Relaxed structures from a DFT study of Sn in place of Al at the 180° domain wall on (11-20) in wurtzite AlN

They can include metastable forms and reference structures, such as a clean host or a free molecule. Learned potentials proposed many of the starting structures, and made any amorphous part.

The defect with the wall at one place (Al119N120Sn, charge +1), relaxed in r2SCAN+rVV10:
240
Lattice="9.9454 0 0 0 10.7515 0 -0.0003 2.6871 23.3518" pbc="T T T"
N 2.791 2.966 0.819
Al 4.707 2.978 0.828
N 7.763 2.967 0.822
Al 9.678 2.979 0.832
N 0.306 4.741 0.818
Al 2.221 4.729 0.826
N 5.277 4.741 0.818
Al 7.192 4.73 0.827
N 2.792 8.341 0.818
N 7.764 8.342 0.819
Al 4.707 8.354 0.826
Al 9.679 8.354 0.828
N 0.306 10.116 0.821
Al 2.221 10.104 0.828
N 5.277 10.117 0.819
Al 7.192 10.105 0.828
N 2.803 0.274 2.35
Al 4.693 0.272 2.346
N 7.776 0.274 2.35
Al 9.666 0.272 2.347
Al 2.207 2.059 2.347
N 5.289 2.057 2.35
Al 7.179 2.059 2.348
N 2.803 5.65 2.348
Al 4.693 5.648 2.345
Al 9.666 5.648 2.345
N 7.776 5.651 2.349
N 0.317 7.432 2.349
Al 2.207 7.435 2.346
N 5.289 7.433 2.349
Al 7.179 7.435 2.346
N 0.317 2.056 2.351
N 2.799 2.957 3.899
Al 4.695 2.959 3.898
N 7.771 2.957 3.899
Al 9.668 2.958 3.897
N 0.312 4.749 3.896
Al 2.209 4.748 3.896
N 5.285 4.75 3.897
Al 7.182 4.748 3.896
N 2.799 8.332 3.898
Al 4.696 8.335 3.897
N 7.771 8.333 3.898
Al 9.668 8.335 3.897
N 0.312 10.125 3.899
Al 2.209 10.123 3.898
N 5.285 10.126 3.899
Al 7.182 10.124 3.898
N 0.317 2.056 5.446
Al 2.207 2.058 5.449
N 5.289 2.057 5.448
Al 7.179 2.059 5.449
Al 4.693 5.648 5.447
Al 9.665 5.648 5.444
N 2.803 5.65 5.445
N 7.775 5.65 5.446
N 0.317 7.432 5.447
Al 2.207 7.435 5.449
N 5.289 7.433 5.448
Al 7.179 7.435 5.448
N 2.803 11.025 5.448
Al 4.693 11.023 5.449
N 7.775 11.026 5.448
Al 9.666 11.023 5.448
N 2.792 2.964 6.979
Al 4.706 2.977 6.968
N 7.763 2.967 6.978
Al 9.678 2.977 6.964
N 0.308 4.739 6.969
Al 2.223 4.727 6.964
N 5.275 4.74 6.977
Al 7.19 4.729 6.964
N 2.791 8.341 6.979
N 7.763 8.342 6.977
Al 4.706 8.354 6.968
Al 9.678 8.354 6.966
N 0.306 10.116 6.977
Al 2.221 10.104 6.968
N 5.277 10.117 6.979
Al 7.192 10.105 6.968
Al 2.894 2.038 8.607
Al 7.865 2.04 8.605
N 4.808 2.053 8.61
N 9.78 2.05 8.603
Al 0.407 5.667 8.589
N 2.321 5.654 8.606
Al 5.378 5.667 8.603
N 7.292 5.655 8.603
Al 2.894 7.417 8.607
N 4.808 7.43 8.61
Al 7.864 7.418 8.605
N 9.779 7.428 8.607
Al 0.406 11.039 8.604
N 2.321 11.028 8.61
Al 5.379 11.041 8.608
N 7.294 11.029 8.608
Al 0.423 2.957 10.114
N 2.313 2.962 10.14
Al 5.395 2.96 10.127
N 7.286 2.963 10.139
Al 2.912 4.744 10.119
N 4.798 4.746 10.138
Al 7.879 4.746 10.114
N 9.77 4.743 10.114
Al 0.423 8.337 10.12
N 2.312 8.335 10.144
Al 5.396 8.338 10.127
N 7.287 8.337 10.139
Al 2.91 10.122 10.128
N 4.799 10.121 10.141
Al 7.879 10.122 10.126
N 9.771 10.117 10.137
Al 0.431 5.651 11.625
Al 2.911 2.057 11.68
N 4.804 2.063 11.689
Al 7.878 2.055 11.677
N 9.776 2.053 11.671
N 2.324 5.642 11.695
Al 5.399 5.654 11.671
N 7.29 5.651 11.675
Al 2.912 7.44 11.686
N 4.805 7.44 11.691
Al 7.881 7.442 11.682
N 9.785 7.437 11.696
Al 0.423 11.022 11.67
N 2.319 11.02 11.69
Al 5.393 11.022 11.684
N 7.289 11.02 11.686
N 9.734 4.686 13.128
Al 0.431 2.906 13.212
Al 5.4 2.939 13.239
N 7.292 2.941 13.242
N 2.325 2.963 13.244
Al 2.969 4.731 13.205
N 4.849 4.748 13.24
Al 7.826 4.732 13.208
Al 5.4 8.345 13.227
N 7.292 8.345 13.232
Al 0.431 8.386 13.208
Al 2.912 10.137 13.241
N 4.806 10.131 13.245
Al 7.879 10.139 13.236
N 9.778 10.153 13.237
N 2.325 8.333 13.251
Al 2.914 2.062 14.799
N 4.808 2.062 14.799
Al 7.882 2.059 14.799
N 9.786 2.077 14.799
Sn 0.414 5.647 14.799
N 2.463 5.646 14.799
Al 5.417 5.646 14.799
N 7.339 5.646 14.799
N 4.85 7.447 14.799
Al 2.97 7.481 14.799
Al 7.826 7.479 14.799
N 9.735 7.576 14.799
Al 0.424 11.028 14.799
N 2.32 11.025 14.799
Al 5.398 11.02 14.799
N 7.297 11.021 14.799
N 2.325 8.333 16.347
Al 0.432 2.906 16.385
Al 5.401 2.94 16.358
N 7.292 2.941 16.356
N 2.326 2.963 16.354
Al 2.97 4.73 16.391
N 4.849 4.748 16.358
Al 7.826 4.732 16.39
Al 5.401 8.346 16.37
N 7.292 8.345 16.366
Al 0.432 8.386 16.389
Al 2.913 10.137 16.357
N 4.807 10.131 16.353
Al 7.879 10.139 16.362
N 9.779 10.153 16.361
N 9.735 4.686 16.47
N 4.805 2.062 17.908
N 2.324 5.643 17.902
Al 5.4 5.653 17.928
N 7.291 5.652 17.923
Al 2.912 7.441 17.914
N 4.806 7.439 17.906
Al 7.881 7.442 17.918
N 9.785 7.436 17.901
Al 0.423 11.021 17.929
N 2.32 11.021 17.907
Al 5.393 11.021 17.916
N 7.29 11.021 17.911
Al 2.911 12.81 17.92
Al 7.878 12.807 17.922
N 9.777 12.804 17.927
Al 0.431 5.65 17.974
Al 0.421 2.955 19.479
N 2.318 2.957 19.46
Al 5.394 2.958 19.466
N 7.291 2.958 19.461
Al 2.91 4.746 19.473
Al 7.878 4.748 19.479
N 9.776 4.747 19.485
N 4.804 4.75 19.462
Al 0.421 8.335 19.473
N 2.317 8.331 19.456
Al 5.394 8.335 19.467
N 7.293 8.332 19.461
Al 2.908 10.123 19.465
N 4.804 10.125 19.459
Al 7.878 10.124 19.467
N 9.776 10.121 19.464
Al 0.423 5.648 21.04
N 2.312 5.649 21.011
Al 5.394 5.649 21.025
N 7.283 5.65 21.016
Al 2.909 7.435 21.02
N 4.799 7.433 21.008
Al 7.88 7.434 21.023
N 9.771 7.431 21.011
Al 0.422 11.022 21.024
N 2.312 11.024 21.007
Al 5.394 11.023 21.02
N 7.284 11.025 21.009
Al 2.909 12.808 21.022
N 4.798 12.809 21.008
Al 7.88 12.809 21.023
N 9.77 12.806 21.015
Al 0.406 2.976 22.545
N 2.321 2.965 22.54
Al 5.379 2.977 22.54
N 7.293 2.966 22.541
Al 2.894 4.727 22.542
N 4.807 4.74 22.541
Al 7.864 4.728 22.546
N 9.78 4.738 22.549
N 2.321 8.341 22.539
N 7.294 8.342 22.541
Al 0.406 8.354 22.542
Al 5.379 8.354 22.54
Al 2.893 10.104 22.54
N 4.807 10.117 22.539
Al 7.865 10.105 22.541
N 9.78 10.115 22.542

The defect with the wall at one place (Al119N120Sn, charge +1), relaxed in r2SCAN+rVV10:
240
Lattice="9.9454 0 0 0 10.7515 0 -0.0003 2.6871 23.3518" pbc="T T T"
N 2.806 2.966 0.814
Al 4.721 2.978 0.814
N 7.78 2.965 0.816
Al 9.694 2.977 0.81
N 0.321 4.739 0.809
Al 2.236 4.729 0.81
N 5.292 4.742 0.816
Al 7.206 4.727 0.812
N 2.808 8.344 0.809
N 7.78 8.343 0.812
Al 4.722 8.355 0.809
Al 9.694 8.356 0.794
N 0.321 10.117 0.813
Al 2.236 10.106 0.81
N 5.293 10.118 0.816
Al 7.206 10.106 0.813
N 2.813 0.274 2.345
Al 4.704 0.275 2.332
N 7.788 0.272 2.35
Al 9.677 0.274 2.326
N 0.329 2.054 2.343
Al 2.221 2.059 2.332
N 5.301 2.058 2.347
Al 7.19 2.059 2.334
Al 4.705 5.648 2.333
N 7.788 5.65 2.346
Al 9.677 5.646 2.32
N 2.814 5.651 2.345
N 0.33 7.432 2.321
Al 2.221 7.435 2.32
N 5.301 7.435 2.344
Al 7.188 7.433 2.325
Al 9.669 8.339 3.831
N 2.811 2.957 3.892
Al 4.707 2.959 3.89
N 7.781 2.957 3.896
Al 9.677 2.96 3.876
N 0.324 4.742 3.877
Al 2.222 4.744 3.883
Al 7.189 4.746 3.885
N 5.295 4.751 3.895
N 2.81 8.34 3.881
Al 4.701 8.342 3.877
N 7.776 8.33 3.901
N 0.316 10.126 3.902
Al 2.219 10.13 3.888
N 5.295 10.129 3.897
Al 7.188 10.129 3.891
N 0.366 7.375 5.334
N 0.321 2.09 5.443
Al 2.221 2.076 5.441
Al 7.188 2.074 5.447
N 2.809 5.63 5.448
Al 4.7 5.628 5.445
Al 9.668 5.595 5.418
N 7.775 5.651 5.45
Al 2.274 7.421 5.414
N 5.251 7.436 5.446
Al 7.131 7.419 5.411
N 2.809 11.033 5.438
Al 4.7 11.034 5.433
Al 9.668 11.074 5.413
N 5.293 2.068 5.451
N 7.775 11.022 5.457
N 2.802 2.958 7.005
Al 4.702 2.957 7.005
N 7.78 2.962 7.005
Al 9.676 2.965 7.005
Al 2.218 4.748 7.005
N 0.314 4.765 7.005
N 5.292 4.751 7.005
Al 7.186 4.751 7.005
N 2.762 8.335 7.005
Al 4.683 8.335 7.005
N 7.637 8.335 7.005
Sn 9.686 8.337 7.004
N 5.25 10.135 7.005
Al 2.274 10.168 7.005
Al 7.13 10.17 7.005
N 0.365 10.266 7.004
N 0.321 2.09 8.567
Al 2.221 2.075 8.568
N 5.293 2.068 8.558
Al 7.187 2.074 8.562
N 2.808 5.63 8.562
Al 4.699 5.628 8.564
Al 9.668 5.595 8.591
N 7.774 5.651 8.56
Al 2.273 7.421 8.595
N 5.25 7.436 8.564
Al 7.13 7.419 8.598
N 2.808 11.033 8.572
Al 4.699 11.034 8.576
N 7.774 11.022 8.553
Al 9.668 11.075 8.595
N 0.365 7.375 8.675
N 2.81 2.958 10.117
Al 4.707 2.958 10.121
N 7.78 2.958 10.113
Al 9.676 2.958 10.135
N 0.323 4.741 10.132
Al 2.222 4.744 10.128
Al 7.188 4.747 10.126
N 5.294 4.75 10.114
N 2.809 8.34 10.128
Al 4.7 8.341 10.134
N 7.775 8.331 10.108
N 0.315 10.125 10.107
Al 2.219 10.131 10.123
N 5.294 10.128 10.112
Al 7.187 10.129 10.12
Al 9.668 8.338 10.18
N 0.324 2.058 11.669
Al 2.222 2.061 11.673
N 5.296 2.062 11.664
Al 7.191 2.06 11.671
N 2.808 5.647 11.667
Al 4.706 5.646 11.672
N 7.782 5.646 11.665
Al 9.679 5.644 11.684
N 0.324 7.435 11.691
Al 2.222 7.436 11.684
N 5.296 7.439 11.667
Al 7.189 7.434 11.679
N 2.807 11.02 11.667
Al 4.705 11.024 11.672
N 7.783 11.019 11.662
Al 9.678 11.023 11.678
N 2.816 2.962 13.215
Al 4.705 2.96 13.226
N 7.788 2.961 13.213
Al 9.678 2.959 13.23
N 0.33 4.743 13.22
Al 2.22 4.746 13.229
N 5.301 4.746 13.214
Al 7.191 4.745 13.228
N 2.816 8.338 13.221
Al 4.705 8.337 13.231
N 7.787 8.338 13.216
Al 9.677 8.337 13.245
N 0.329 10.12 13.216
Al 2.22 10.123 13.229
N 5.301 10.122 13.213
Al 7.19 10.123 13.226
Al 2.235 2.041 14.746
Al 7.207 2.041 14.745
N 0.32 2.052 14.747
N 5.292 2.053 14.745
N 2.806 5.654 14.747
Al 4.721 5.665 14.746
N 7.779 5.653 14.746
N 5.293 7.428 14.747
Al 7.206 7.415 14.748
N 2.806 11.03 14.746
Al 4.721 11.042 14.746
N 7.779 11.029 14.744
Al 9.694 11.042 14.748
Al 9.694 5.664 14.751
N 0.32 7.426 14.755
Al 2.235 7.416 14.751
Al 0.421 2.977 16.385
N 2.336 2.966 16.376
Al 5.393 2.977 16.384
N 7.308 2.965 16.375
Al 2.908 4.728 16.385
N 4.823 4.74 16.376
Al 7.879 4.728 16.385
N 9.794 4.739 16.378
N 2.337 8.342 16.379
N 7.309 8.341 16.377
Al 0.422 8.354 16.39
Al 5.394 8.354 16.385
Al 2.908 10.105 16.384
N 4.823 10.116 16.375
Al 7.879 10.104 16.384
N 9.794 10.116 16.376
Al 0.434 5.647 17.905
N 2.324 5.649 17.907
Al 5.407 5.647 17.904
N 7.297 5.649 17.907
Al 2.921 7.434 17.905
N 4.811 7.432 17.907
Al 7.893 7.434 17.904
N 9.783 7.431 17.909
Al 0.434 11.023 17.902
N 2.325 11.026 17.906
Al 5.407 11.023 17.903
N 7.297 11.025 17.906
Al 2.921 12.81 17.903
N 4.811 12.808 17.907
Al 7.893 12.81 17.903
N 9.783 12.808 17.907
Al 0.432 2.958 19.454
N 2.329 2.957 19.456
Al 5.404 2.958 19.455
N 7.301 2.956 19.456
Al 2.918 4.748 19.455
N 4.815 4.749 19.456
Al 7.891 4.747 19.455
N 9.788 4.749 19.456
Al 0.432 8.334 19.455
N 2.329 8.332 19.457
Al 5.405 8.334 19.455
N 7.301 8.332 19.456
Al 2.918 10.123 19.454
N 4.815 10.125 19.455
Al 7.891 10.123 19.453
N 9.788 10.125 19.453
Al 0.434 5.647 21.006
N 2.325 5.65 21.005
Al 5.407 5.647 21.007
N 7.297 5.649 21.006
Al 2.921 7.434 21.006
N 4.811 7.432 21.005
Al 7.893 7.433 21.006
N 9.783 7.431 21.004
Al 0.435 11.023 21.002
N 2.325 11.026 21.003
Al 5.407 11.023 21.005
N 7.297 11.025 21.003
Al 2.921 12.81 21.006
N 4.811 12.808 21.005
Al 7.893 12.81 21.006
N 9.783 12.807 21.005
Al 0.422 2.978 22.523
N 2.336 2.966 22.535
Al 5.394 2.978 22.526
N 7.309 2.965 22.537
Al 2.908 4.729 22.526
N 4.823 4.741 22.537
Al 7.879 4.728 22.526
N 9.794 4.739 22.535
N 2.337 8.342 22.535
N 7.308 8.34 22.537
Al 0.422 8.352 22.522
Al 5.394 8.352 22.526
Al 2.909 10.104 22.522
N 4.825 10.116 22.535
Al 7.877 10.102 22.522
N 9.792 10.114 22.527

The defect with the wall at one place (Al119N120Sn, charge +1), relaxed in r2SCAN+rVV10:
240
Lattice="9.9454 0 0 0 10.7515 0 -0.0003 2.6871 23.3518" pbc="T T T"
N 2.795 2.965 0.815
Al 4.709 2.977 0.819
N 7.767 2.966 0.816
Al 9.682 2.977 0.819
N 0.308 4.739 0.816
Al 2.223 4.728 0.82
N 5.28 4.74 0.816
Al 7.195 4.728 0.82
N 2.795 8.341 0.816
N 7.767 8.341 0.816
Al 4.709 8.353 0.82
Al 9.682 8.353 0.82
N 0.308 10.115 0.813
Al 2.223 10.104 0.818
N 5.28 10.115 0.814
Al 7.195 10.104 0.818
N 2.806 0.273 2.344
Al 4.696 0.271 2.337
N 7.778 0.274 2.344
Al 9.668 0.271 2.333
N 0.319 2.056 2.345
Al 2.21 2.058 2.338
N 5.292 2.056 2.347
Al 7.182 2.058 2.338
N 2.806 5.649 2.347
Al 4.696 5.647 2.339
N 7.778 5.649 2.347
Al 9.668 5.646 2.338
N 0.32 7.431 2.345
Al 2.21 7.433 2.338
N 5.292 7.431 2.346
Al 7.182 7.434 2.338
N 2.801 2.956 3.896
Al 4.698 2.958 3.89
N 7.774 2.956 3.896
Al 9.67 2.958 3.888
N 0.315 4.748 3.895
Al 2.212 4.747 3.89
N 5.287 4.749 3.896
Al 7.184 4.747 3.891
N 2.801 8.331 3.896
Al 4.698 8.333 3.89
N 7.774 8.332 3.895
Al 9.671 8.332 3.887
N 0.315 10.123 3.887
Al 2.212 10.122 3.887
N 5.287 10.124 3.894
Al 7.184 10.122 3.886
N 0.318 2.055 5.444
Al 2.209 2.058 5.442
N 5.291 2.057 5.446
Al 7.181 2.06 5.441
N 2.805 5.647 5.445
Al 4.695 5.646 5.443
N 7.777 5.649 5.446
Al 9.668 5.645 5.441
N 0.319 7.43 5.44
Al 2.209 7.431 5.441
N 5.292 7.431 5.445
Al 7.181 7.433 5.441
N 2.807 11.025 5.441
Al 4.696 11.024 5.438
N 7.777 11.026 5.44
Al 9.666 11.023 5.426
N 2.789 2.961 6.979
Al 4.705 2.977 6.964
N 7.768 2.965 6.976
Al 9.679 2.978 6.957
N 0.309 4.737 6.972
Al 2.225 4.726 6.963
N 5.276 4.739 6.978
Al 7.192 4.728 6.964
N 2.794 8.336 6.977
N 7.764 8.344 6.974
Al 4.71 8.35 6.963
Al 9.678 8.352 6.952
N 0.315 10.113 6.95
Al 2.231 10.098 6.954
N 5.274 10.117 6.974
Al 7.19 10.105 6.953
Al 0.41 11.049 8.547
Al 2.897 2.042 8.608
Al 7.865 2.049 8.604
N 4.807 2.055 8.611
N 9.785 2.056 8.615
Al 0.409 5.665 8.592
N 2.323 5.65 8.608
Al 5.38 5.664 8.606
N 7.293 5.653 8.604
Al 2.899 7.411 8.602
N 4.809 7.428 8.608
Al 7.865 7.412 8.598
N 9.78 7.42 8.588
N 2.321 11.024 8.611
Al 5.386 11.049 8.593
N 7.293 11.038 8.593
N 9.727 10.059 10.024
Al 0.432 3.012 10.101
N 2.317 2.96 10.149
Al 5.4 2.972 10.121
N 7.284 2.973 10.13
Al 2.913 4.757 10.134
N 4.8 4.751 10.143
Al 7.879 4.761 10.13
N 9.771 4.773 10.135
Al 0.432 8.286 10.105
N 2.319 8.341 10.141
Al 5.4 8.318 10.133
N 7.285 8.321 10.139
Al 2.967 10.103 10.095
N 4.841 10.12 10.137
Al 7.827 10.106 10.101
Al 2.968 2.104 11.696
N 4.847 2.071 11.695
Al 7.823 2.103 11.696
N 9.732 2.201 11.694
N 2.318 5.648 11.694
Al 5.396 5.645 11.696
N 7.295 5.644 11.695
Al 0.422 5.653 11.696
Al 2.912 7.437 11.696
N 4.806 7.439 11.694
Al 7.88 7.435 11.696
N 9.784 7.453 11.694
Sn 0.412 11.024 11.695
N 2.461 11.02 11.693
Al 5.414 11.022 11.696
N 7.336 11.021 11.694
N 2.323 2.957 13.243
N 4.805 4.755 13.249
N 2.324 8.338 13.25
Al 0.43 3.01 13.285
Al 5.399 2.969 13.266
N 7.29 2.969 13.262
Al 2.911 4.761 13.252
Al 7.877 4.763 13.258
N 9.777 4.777 13.257
Al 0.43 8.282 13.28
Al 5.399 8.315 13.254
N 7.29 8.317 13.252
Al 2.968 10.106 13.287
N 4.848 10.123 13.254
Al 7.824 10.108 13.285
N 9.733 10.062 13.365
Al 2.912 2.064 14.809
N 4.805 2.063 14.802
Al 7.88 2.066 14.813
N 9.784 2.06 14.797
Al 0.423 5.646 14.825
N 2.319 5.644 14.803
Al 5.392 5.645 14.811
N 7.289 5.645 14.807
Al 2.911 7.433 14.816
N 4.804 7.437 14.804
Al 7.877 7.431 14.818
N 9.776 7.428 14.822
N 2.323 11.018 14.797
Al 5.399 11.028 14.824
N 7.29 11.027 14.818
Al 0.43 11.026 14.869
Al 0.421 2.958 16.37
N 2.317 2.955 16.352
Al 5.394 2.959 16.364
N 7.292 2.956 16.356
Al 2.908 4.748 16.362
N 4.804 4.748 16.354
Al 7.877 4.748 16.364
N 9.776 4.744 16.359
Al 0.421 8.33 16.375
N 2.317 8.333 16.355
Al 5.393 8.332 16.363
N 7.291 8.334 16.357
Al 2.91 10.122 16.37
N 4.804 10.125 16.357
Al 7.877 10.124 16.375
N 9.776 10.121 16.38
Al 2.907 2.061 17.913
N 4.803 2.061 17.905
Al 7.877 2.061 17.916
Al 0.419 5.643 17.917
N 2.316 5.644 17.905
Al 5.391 5.644 17.913
N 7.289 5.645 17.907
Al 2.906 7.435 17.915
N 4.803 7.436 17.905
Al 7.877 7.435 17.916
N 9.775 7.433 17.912
Al 0.42 11.021 17.932
N 2.317 11.022 17.908
Al 5.391 11.021 17.918
N 7.288 11.022 17.913
N 9.776 12.81 17.908
Al 0.419 2.958 19.463
N 2.316 2.956 19.457
Al 5.392 2.958 19.461
N 7.289 2.957 19.459
Al 2.905 4.747 19.46
N 4.802 4.748 19.457
Al 7.877 4.747 19.462
N 9.775 4.747 19.46
Al 0.419 8.331 19.466
N 2.316 8.332 19.458
Al 5.391 8.332 19.462
N 7.288 8.332 19.459
Al 2.906 10.123 19.464
N 4.802 10.124 19.459
Al 7.877 10.123 19.466
N 9.774 10.122 19.467
Al 0.422 5.646 21.016
N 2.312 5.648 21.006
Al 5.394 5.647 21.014
N 7.284 5.648 21.007
Al 2.908 7.433 21.015
N 4.798 7.431 21.006
Al 7.881 7.433 21.016
N 9.77 7.43 21.009
Al 0.422 11.023 21.02
N 2.312 11.024 21.008
Al 5.394 11.023 21.016
N 7.284 11.025 21.009
Al 2.909 12.809 21.014
N 4.798 12.807 21.006
Al 7.88 12.809 21.015
N 9.771 12.807 21.007
Al 0.408 2.977 22.532
N 2.323 2.965 22.536
Al 5.38 2.977 22.533
N 7.295 2.965 22.537
Al 2.895 4.728 22.533
N 4.809 4.739 22.537
Al 7.867 4.728 22.533
N 9.782 4.739 22.538
N 2.323 8.34 22.537
N 7.295 8.341 22.538
Al 0.408 8.352 22.535
Al 5.38 8.352 22.534
Al 2.895 10.103 22.534
N 4.809 10.114 22.538
Al 7.867 10.103 22.535
N 9.781 10.114 22.54

The defect with the wall at one place (Al119N120Sn, charge +1), relaxed in r2SCAN+rVV10:
240
Lattice="9.9454 0 0 0 10.7515 0 -0.0003 2.6871 23.3518" pbc="T T T"
N 2.795 2.966 0.815
Al 4.709 2.978 0.819
N 7.767 2.966 0.815
Al 9.682 2.977 0.819
N 0.309 4.739 0.816
Al 2.223 4.728 0.82
N 5.28 4.74 0.816
Al 7.195 4.729 0.819
N 2.795 8.341 0.816
N 7.767 8.342 0.816
Al 4.709 8.353 0.819
Al 9.682 8.353 0.82
N 0.309 10.115 0.813
Al 2.223 10.104 0.818
N 5.28 10.116 0.814
Al 7.195 10.104 0.817
N 2.806 0.274 2.345
Al 4.695 0.272 2.335
N 7.778 0.274 2.343
Al 9.668 0.272 2.333
N 0.319 2.056 2.346
Al 2.209 2.058 2.338
N 5.292 2.057 2.346
Al 7.182 2.059 2.336
N 2.806 5.649 2.347
Al 4.696 5.647 2.338
N 7.779 5.649 2.346
Al 9.668 5.647 2.337
N 0.32 7.431 2.345
Al 2.209 7.433 2.337
N 5.292 7.432 2.346
Al 7.182 7.434 2.337
N 2.801 2.957 3.895
Al 4.699 2.958 3.891
N 7.774 2.958 3.893
Al 9.671 2.958 3.89
N 0.316 4.748 3.894
Al 2.213 4.748 3.892
N 5.288 4.749 3.895
Al 7.185 4.749 3.891
N 2.802 8.332 3.894
Al 4.699 8.333 3.891
N 7.774 8.333 3.893
Al 9.672 8.332 3.889
N 0.316 10.123 3.886
Al 2.213 10.123 3.89
N 5.287 10.124 3.891
Al 7.184 10.124 3.886
N 0.314 2.06 5.446
Al 2.212 2.06 5.437
N 5.287 2.062 5.447
Al 7.184 2.062 5.434
N 2.801 5.644 5.449
Al 4.698 5.645 5.437
N 7.775 5.645 5.445
Al 9.672 5.644 5.435
N 0.315 7.435 5.443
Al 2.212 7.435 5.436
N 5.288 7.436 5.446
Al 7.185 7.435 5.435
N 2.8 11.021 5.446
Al 4.696 11.023 5.431
N 7.775 11.022 5.439
Al 9.671 11.021 5.421
N 2.801 2.956 6.999
Al 4.691 2.963 6.99
N 7.78 2.963 6.991
Al 9.669 2.961 6.989
N 0.319 4.741 6.994
Al 2.21 4.744 6.995
N 5.29 4.745 6.995
Al 7.179 4.747 6.989
N 2.805 8.338 6.993
Al 4.695 8.334 6.989
N 7.778 8.339 6.995
Al 9.669 8.334 6.984
N 0.319 10.121 6.978
Al 2.212 10.122 6.992
N 5.289 10.12 6.986
Al 7.173 10.12 6.974
N 0.307 2.049 8.537
Al 2.232 2.033 8.52
N 5.274 2.063 8.528
Al 7.186 2.056 8.507
N 2.794 5.648 8.529
Al 4.709 5.663 8.516
N 7.763 5.654 8.521
Al 9.675 5.668 8.502
N 0.317 7.42 8.509
Al 2.233 7.412 8.507
N 5.274 7.429 8.526
Al 7.189 7.412 8.508
N 2.808 11.02 8.534
Al 4.73 11.048 8.504
N 7.743 11.038 8.51
Al 9.648 11.051 8.458
Al 0.417 3.033 10.129
N 7.295 2.98 10.148
Al 0.412 8.298 10.14
N 9.733 10.046 10.054
Al 2.968 10.074 10.135
Al 7.805 10.092 10.123
N 2.326 2.963 10.166
Al 5.387 2.993 10.152
Al 2.899 4.739 10.165
N 4.81 4.749 10.165
Al 7.865 4.746 10.159
N 9.783 4.774 10.156
N 2.326 8.341 10.162
Al 5.389 8.332 10.164
N 7.296 8.322 10.159
N 4.864 10.117 10.151
Al 2.969 2.101 11.69
N 4.843 2.067 11.696
Al 7.826 2.101 11.691
N 9.728 2.196 11.696
N 2.313 5.65 11.699
Al 5.398 5.647 11.694
N 7.29 5.649 11.698
Al 0.424 5.654 11.695
Al 2.913 7.432 11.693
N 4.8 7.434 11.698
Al 7.882 7.433 11.694
N 9.779 7.446 11.702
Sn 0.416 11.027 11.691
N 2.459 11.021 11.695
Al 5.419 11.025 11.692
N 7.331 11.027 11.695
N 2.323 2.954 13.242
N 4.805 4.755 13.25
Al 0.43 3.01 13.287
Al 5.399 2.97 13.268
N 7.29 2.967 13.261
Al 2.911 4.758 13.255
Al 7.877 4.762 13.26
N 9.777 4.776 13.258
Al 0.43 8.283 13.284
N 2.323 8.336 13.251
Al 5.399 8.316 13.257
N 7.29 8.317 13.252
Al 2.968 10.104 13.29
N 4.847 10.124 13.253
Al 7.825 10.107 13.285
N 9.734 10.063 13.364
Al 2.911 2.064 14.809
N 4.805 2.063 14.802
Al 7.88 2.066 14.812
N 9.784 2.06 14.797
Al 0.422 5.645 14.825
N 2.318 5.644 14.804
Al 5.392 5.644 14.812
N 7.288 5.645 14.808
Al 2.91 7.432 14.816
N 4.803 7.437 14.805
Al 7.877 7.431 14.818
N 9.775 7.427 14.824
N 2.323 11.017 14.798
Al 5.399 11.028 14.824
N 7.29 11.027 14.818
Al 0.43 11.025 14.869
Al 0.421 2.958 16.37
N 2.317 2.954 16.352
Al 5.394 2.958 16.364
N 7.292 2.956 16.356
Al 2.908 4.747 16.363
N 4.803 4.748 16.355
Al 7.877 4.748 16.365
N 9.775 4.744 16.36
Al 0.421 8.33 16.377
N 2.317 8.333 16.356
Al 5.393 8.332 16.364
N 7.29 8.334 16.357
Al 2.909 10.121 16.371
N 4.803 10.125 16.357
Al 7.877 10.124 16.375
N 9.775 10.121 16.381
Al 2.906 2.061 17.914
N 4.803 2.06 17.905
Al 7.877 2.061 17.916
Al 0.418 5.642 17.918
N 2.316 5.644 17.905
Al 5.391 5.644 17.913
N 7.289 5.645 17.907
Al 2.906 7.435 17.916
N 4.803 7.436 17.906
Al 7.877 7.435 17.917
N 9.774 7.433 17.913
Al 0.42 11.021 17.932
N 2.317 11.021 17.908
Al 5.391 11.021 17.918
N 7.287 11.022 17.913
N 9.775 12.81 17.908
Al 0.419 2.958 19.463
N 2.316 2.956 19.457
Al 5.392 2.958 19.461
N 7.288 2.957 19.459
Al 2.905 4.747 19.461
N 4.802 4.748 19.457
Al 7.877 4.747 19.462
N 9.775 4.747 19.46
Al 0.419 8.331 19.466
N 2.316 8.332 19.459
Al 5.391 8.332 19.462
N 7.288 8.332 19.459
Al 2.906 10.122 19.464
N 4.802 10.124 19.459
Al 7.877 10.123 19.466
N 9.774 10.122 19.467
Al 0.422 5.646 21.016
N 2.312 5.648 21.006
Al 5.394 5.647 21.014
N 7.284 5.649 21.007
Al 2.908 7.433 21.015
N 4.798 7.431 21.007
Al 7.88 7.433 21.016
N 9.77 7.43 21.009
Al 0.422 11.023 21.02
N 2.312 11.024 21.008
Al 5.394 11.023 21.016
N 7.284 11.025 21.009
Al 2.908 12.809 21.014
N 4.798 12.807 21.006
Al 7.88 12.809 21.015
N 9.771 12.807 21.007
Al 0.409 2.977 22.533
N 2.323 2.965 22.536
Al 5.38 2.977 22.532
N 7.295 2.966 22.536
Al 2.895 4.728 22.533
N 4.809 4.739 22.537
Al 7.867 4.728 22.533
N 9.782 4.739 22.538
N 2.323 8.34 22.538
N 7.295 8.341 22.538
Al 0.408 8.352 22.535
Al 5.38 8.352 22.533
Al 2.895 10.103 22.534
N 4.809 10.115 22.538
Al 7.867 10.103 22.535
N 9.782 10.114 22.54
